Relaxed surfaces of PRhIr (F-43m)

Miller indices refer to the conventional cell with roughly a = 5.5 Å. A slab's termination, or an adsorbate's site, needn't be the most stable one. Unless it was free, the lattice is the bulk crystal's, which may come from another functional.

A (100) slab (8 Ir, 8 P and 8 Rh atoms), relaxed in r2SCAN:
24
Lattice="5.5259 0 0 0 5.5259 0 0 0 25.3918" pbc="T T F"
P 0 0 7.517
Rh 1.455 1.455 8.534
Rh 4.071 4.071 8.534
Ir 4.158 1.367 8.674
Ir 1.367 4.158 8.674
P 2.763 0 9.926
P 0 2.763 9.926
Ir 1.38 1.38 11.284
Ir 4.146 4.146 11.284
Rh 4.148 1.378 11.378
Rh 1.378 4.148 11.378
P 0 0 12.698
P 2.763 2.763 12.694
Rh 1.385 1.385 14.014
Rh 4.141 4.141 14.014
Ir 4.143 1.383 14.107
Ir 1.383 4.143 14.107
P 2.763 0 15.465
P 0 2.763 15.465
Ir 1.396 1.396 16.718
Ir 4.13 4.13 16.718
Rh 4.218 1.308 16.858
Rh 1.308 4.218 16.858
P 2.763 2.763 17.875

A (100) slab with H added as an adsorbate (1 H, 16 Ir, 16 P and 16 Rh atoms), relaxed in r2SCAN with the first 26 atoms held:
49
Lattice="5.5259 5.5259 0 -5.5259 5.5259 0 0 0 25.3918" pbc="T T F"
P 0 0 6.267
P 0 5.526 6.267
Rh 1.455 1.455 7.284
Rh -1.455 4.071 7.284
Rh 4.071 4.071 7.284
Rh 1.455 6.981 7.284
Ir -1.367 1.367 7.424
Ir -4.158 4.158 7.424
Ir 1.367 4.158 7.424
Ir -1.367 6.893 7.424
P 0 2.763 8.676
P -2.763 5.526 8.676
P 2.763 5.526 8.676
P 0 8.289 8.676
Ir 1.38 1.38 10.034
Ir -1.38 4.146 10.034
Ir 4.146 4.146 10.034
Ir 1.38 6.906 10.034
Rh -1.378 1.378 10.128
Rh -4.148 4.148 10.128
Rh 1.378 4.148 10.128
Rh -1.378 6.904 10.128
P 0 0 11.448
P -2.763 2.763 11.444
P 2.763 2.763 11.444
P 0 5.526 11.448
Rh 1.385 1.385 12.771
Rh -1.387 4.139 12.758
Ir 1.383 4.144 12.846
Rh 4.14 4.14 12.772
Ir -1.382 6.908 12.846
Rh 1.388 6.914 12.76
Ir -1.382 1.381 12.856
Ir -4.145 4.144 12.856
P 0.008 2.759 14.213
P -2.767 5.534 14.213
P 2.769 5.519 14.216
P -0.007 8.295 14.216
Ir 1.383 1.383 15.512
Ir -1.399 4.127 15.456
Ir 4.147 4.147 15.524
Ir 1.401 6.927 15.458
Rh -1.322 1.334 15.632
Rh -4.192 4.204 15.632
Rh 1.318 4.209 15.583
Rh -1.317 6.844 15.583
H 5.417 5.417 16.068
P 2.76 2.76 16.626
P -2.76 2.766 16.651

A (100) slab with S added as an adsorbate (16 Ir, 16 P, 16 Rh and 1 S atoms), relaxed in r2SCAN with the first 26 atoms held:
49
Lattice="5.5259 5.5259 0 -5.5259 5.5259 0 0 0 25.3918" pbc="T T F"
P 0 0 6.267
P 0 5.526 6.267
Rh 1.455 1.455 7.284
Rh -1.455 4.071 7.284
Rh 4.071 4.071 7.284
Rh 1.455 6.981 7.284
Ir -1.367 1.367 7.424
Ir -4.158 4.158 7.424
Ir 1.367 4.158 7.424
Ir -1.367 6.893 7.424
P 0 2.763 8.676
P -2.763 5.526 8.676
P 2.763 5.526 8.676
P 0 8.289 8.676
Ir 1.38 1.38 10.034
Ir -1.38 4.146 10.034
Ir 4.146 4.146 10.034
Ir 1.38 6.906 10.034
Rh -1.378 1.378 10.128
Rh -4.148 4.148 10.128
Rh 1.378 4.148 10.128
Rh -1.378 6.904 10.128
P 0 0 11.448
P -2.763 2.763 11.444
P 2.763 2.763 11.444
P 0 5.526 11.448
Ir -1.382 1.382 12.842
Rh 1.387 1.388 12.754
Ir -4.144 4.144 12.842
Rh -1.386 4.141 12.805
Rh 4.138 4.138 12.754
Rh 1.385 6.911 12.805
Ir 1.381 4.145 12.861
Ir -1.381 6.907 12.861
P -0.014 2.78 14.211
P -2.746 5.513 14.211
P 2.746 5.54 14.211
P 0.013 8.272 14.211
Ir 1.404 1.405 15.446
Ir 4.12 4.121 15.446
Rh -1.335 1.334 15.567
Rh -4.192 4.192 15.566
Ir -1.36 4.167 15.612
Ir 1.359 6.885 15.612
Rh 1.351 4.174 15.671
Rh -1.353 6.878 15.67
P -2.764 2.763 16.664
P 2.763 2.763 16.711
S 0 5.526 16.995

A (110) slab (5 Ir, 5 P and 5 Rh atoms), relaxed in r2SCAN:
15
Lattice="3.9074 0 0 0 5.5259 0 0 0 22.1548" pbc="T T F"
Rh 1.954 1.426 7.187
P 0 5.52 7.208
Ir 1.954 4.197 7.271
Ir 0 1.362 9.124
P 1.954 2.744 9.108
Rh 0 4.132 9.157
Rh 1.954 1.36 11.077
Ir 1.954 4.106 11.077
P 0 5.505 11.077
Ir 0 1.362 13.031
P 1.954 2.744 13.047
Rh 0 4.132 12.998
Ir 1.954 4.197 14.883
P 0 5.52 14.946
Rh 1.954 1.426 14.968

A (110) slab with H added as an adsorbate (1 H, 10 Ir, 10 P and 10 Rh atoms), relaxed in r2SCAN with the first 18 atoms held:
31
Lattice="3.9074 5.5259 0 -3.9074 5.5259 0 0 0 22.1548" pbc="T T F"
Rh -1.954 6.952 5.937
Rh 1.954 6.952 5.937
Ir -1.954 4.197 6.021
Ir 1.954 4.197 6.021
P 0 5.52 5.958
P 0 11.046 5.958
Ir 0 1.362 7.874
Rh 0 4.132 7.907
Ir 0 6.888 7.874
P -1.954 8.27 7.858
P 1.954 8.27 7.858
Rh 0 9.658 7.907
Ir -1.954 4.106 9.827
Ir 1.954 4.106 9.827
P 0 5.505 9.827
Rh -1.954 6.886 9.827
Rh 1.954 6.886 9.827
P 0 11.031 9.827
Ir -0.003 1.367 11.784
Rh 0 4.132 11.755
Ir 0.003 6.892 11.784
P -1.954 8.272 11.794
P 1.953 8.271 11.79
Rh 0 9.658 11.755
Ir -1.955 4.217 13.63
Ir 1.953 4.246 13.669
P -3.895 5.538 13.708
P -0.013 5.536 13.708
Rh -1.954 6.941 13.749
Rh 1.953 6.955 13.725
H 1.958 2.96 14.732

A (110) slab with S added as an adsorbate (10 Ir, 10 P, 10 Rh and 1 S atoms), relaxed in r2SCAN with the first 18 atoms held:
31
Lattice="3.9074 5.5259 0 -3.9074 5.5259 0 0 0 22.1548" pbc="T T F"
Rh -1.954 6.952 5.937
Rh 1.954 6.952 5.937
Ir -1.954 4.197 6.021
Ir 1.954 4.197 6.021
P 0 5.52 5.958
P 0 11.046 5.958
Ir 0 1.362 7.874
Rh 0 4.132 7.907
Ir 0 6.888 7.874
P -1.954 8.27 7.858
P 1.954 8.27 7.858
Rh 0 9.658 7.907
Ir -1.954 4.106 9.827
Ir 1.954 4.106 9.827
P 0 5.505 9.827
Rh -1.954 6.886 9.827
Rh 1.954 6.886 9.827
P 0 11.031 9.827
Ir 0.025 1.367 11.783
Rh 0.049 4.13 11.769
Ir -0.025 6.893 11.783
P -1.954 8.265 11.795
P 1.954 8.273 11.792
Rh -0.049 9.656 11.769
Ir -1.954 4.217 13.594
P 0.001 5.525 13.689
P 3.907 5.525 13.689
Rh 1.954 6.936 13.695
Ir 1.954 4.198 13.805
Rh -1.954 6.925 13.841
S 1.954 2.854 15.539

A (110) slab with S added as an adsorbate (10 Ir, 10 P, 10 Rh and 1 S atoms), relaxed in r2SCAN with the first 18 atoms held:
31
Lattice="3.9074 5.5259 0 -3.9074 5.5259 0 0 0 22.1548" pbc="T T F"
Rh -1.954 6.952 5.937
Rh 1.954 6.952 5.937
Ir -1.954 4.197 6.021
Ir 1.954 4.197 6.021
P 0 5.52 5.958
P 0 11.046 5.958
Ir 0 1.362 7.874
Rh 0 4.132 7.907
Ir 0 6.888 7.874
P -1.954 8.27 7.858
P 1.954 8.27 7.858
Rh 0 9.658 7.907
Ir -1.954 4.106 9.827
Ir 1.954 4.106 9.827
P 0 5.505 9.827
Rh -1.954 6.886 9.827
Rh 1.954 6.886 9.827
P 0 11.031 9.827
Ir 0 6.875 11.73
Rh 0 9.693 11.723
Ir 0 1.4 11.814
Rh 0 4.108 11.813
P -1.926 8.277 11.803
P 1.926 8.277 11.803
P 0 0.152 13.712
P 0 5.384 13.675
Ir -2.108 4.134 13.753
Ir 2.108 4.134 13.753
Rh -1.795 6.911 13.778
Rh 1.795 6.911 13.778
S 0 8.532 14.906

A (111) slab (3 Ir, 3 P and 3 Rh atoms), relaxed in r2SCAN with the first 5 atoms held:
9
Lattice="3.9074 0 0 -1.9537 3.3839 0 0 0 22.316" pbc="T T F"
Rh 1.954 1.128 5.98
P 0 0 6.736
Ir 0 2.256 7.522
Rh 0 0 9.11
P 0 2.256 9.908
Ir 1.954 1.128 10.717
Rh 0 2.256 12.276
P 1.954 1.128 13.111
Ir 0 0 13.791

A (111) slab with H added as an adsorbate (1 H, 9 Ir, 9 P and 9 Rh atoms), relaxed in r2SCAN with the first 15 atoms held:
28
Lattice="0 6.7678 0 -5.8611 3.3839 0 0 0 22.316" pbc="T T F"
Rh -1.954 1.128 5.98
Rh -3.907 4.512 5.98
Rh 0 4.512 5.98
P 0 0 6.736
P -1.954 3.384 6.736
P -3.907 6.768 6.736
Ir -3.907 2.256 7.522
Ir 0 2.256 7.522
Ir -1.954 5.64 7.522
Rh 0 0 9.11
Rh -1.954 3.384 9.11
Rh -3.907 6.768 9.11
P -3.907 2.256 9.908
P 0 2.256 9.908
P -1.954 5.64 9.908
Ir -3.908 4.515 10.724
Ir -5.858 7.894 10.724
Ir -1.957 7.894 10.725
Rh -3.907 2.256 12.281
Rh -0.001 2.255 12.278
Rh -1.953 5.64 12.281
P -1.923 1.146 13.115
P -3.904 4.493 13.121
P -0.015 4.524 13.122
Ir -3.91 6.766 13.749
Ir -5.858 3.382 13.778
Ir -1.954 3.387 13.778
H -4.171 6.622 15.291

A (111) slab with H added as an adsorbate (1 H, 9 Ir, 9 P and 9 Rh atoms), relaxed in r2SCAN with the first 15 atoms held:
28
Lattice="0 6.7678 0 -5.8611 3.3839 0 0 0 22.316" pbc="T T F"
Ir 0 0 6.033
Ir -1.954 3.384 6.033
Ir -3.907 6.768 6.033
P -1.954 1.128 6.714
P -3.907 4.512 6.714
P 0 4.512 6.714
Rh -3.907 2.256 7.547
Rh 0 2.256 7.547
Rh -1.954 5.64 7.547
Ir -1.954 1.128 9.11
Ir -3.907 4.512 9.11
Ir 0 4.512 9.11
P -3.907 2.256 9.908
P 0 2.256 9.908
P -1.954 5.64 9.908
Rh -1.961 3.389 10.72
Rh -3.9 6.773 10.72
Rh 0 6.764 10.698
Ir 0 2.251 12.274
Ir -1.926 5.647 12.314
Ir -3.936 9.031 12.314
P 0 0.035 13.075
P -1.976 3.389 13.09
P -3.885 6.773 13.09
Rh -1.954 1.151 13.838
Rh -3.907 4.535 13.838
Rh 0 4.411 13.871
H -0.005 3.529 15.173

A (111) slab with S added as an adsorbate (9 Ir, 9 P, 9 Rh and 1 S atoms), relaxed in r2SCAN with the first 15 atoms held:
28
Lattice="0 6.7678 0 -5.8611 3.3839 0 0 0 22.316" pbc="T T F"
Rh -1.954 1.128 5.98
Rh -3.907 4.512 5.98
Rh 0 4.512 5.98
P 0 0 6.736
P -1.954 3.384 6.736
P -3.907 6.768 6.736
Ir -3.907 2.256 7.522
Ir 0 2.256 7.522
Ir -1.954 5.64 7.522
Rh 0 0 9.11
Rh -1.954 3.384 9.11
Rh -3.907 6.768 9.11
P -3.907 2.256 9.908
P 0 2.256 9.908
P -1.954 5.64 9.908
Ir -3.88 4.496 10.721
Ir 0 4.543 10.721
Ir -1.981 7.88 10.721
Rh 0 2.256 12.172
Rh -3.907 2.256 12.369
Rh -1.953 5.64 12.369
P -3.854 4.481 13.094
P 0 4.574 13.094
P -2.007 7.865 13.094
Ir 0 0.178 13.899
Ir -1.8 3.295 13.899
Ir -4.061 6.679 13.899
S 0.001 2.256 15.18

A (111) slab with S added as an adsorbate (9 Ir, 9 P, 9 Rh and 1 S atoms), relaxed in r2SCAN with the first 15 atoms held:
28
Lattice="0 6.7678 0 -5.8611 3.3839 0 0 0 22.316" pbc="T T F"
Rh -1.954 1.128 5.98
Rh -3.907 4.512 5.98
Rh 0 4.512 5.98
P 0 0 6.736
P -1.954 3.384 6.736
P -3.907 6.768 6.736
Ir -3.907 2.256 7.522
Ir 0 2.256 7.522
Ir -1.954 5.64 7.522
Rh 0 0 9.11
Rh -1.954 3.384 9.11
Rh -3.907 6.768 9.11
P -3.907 2.256 9.908
P 0 2.256 9.908
P -1.954 5.64 9.908
Ir -1.954 1.128 10.689
Ir -3.907 4.512 10.723
Ir 0 4.512 10.723
Rh -3.98 2.298 12.334
Rh -1.954 5.556 12.334
Rh -5.789 5.682 12.334
P -1.954 1.128 12.925
P -3.907 4.512 13.179
P 0 4.512 13.179
Ir -0.107 0.062 13.901
Ir -1.954 3.261 13.901
Ir -3.801 6.829 13.901
S -1.954 1.128 15.268
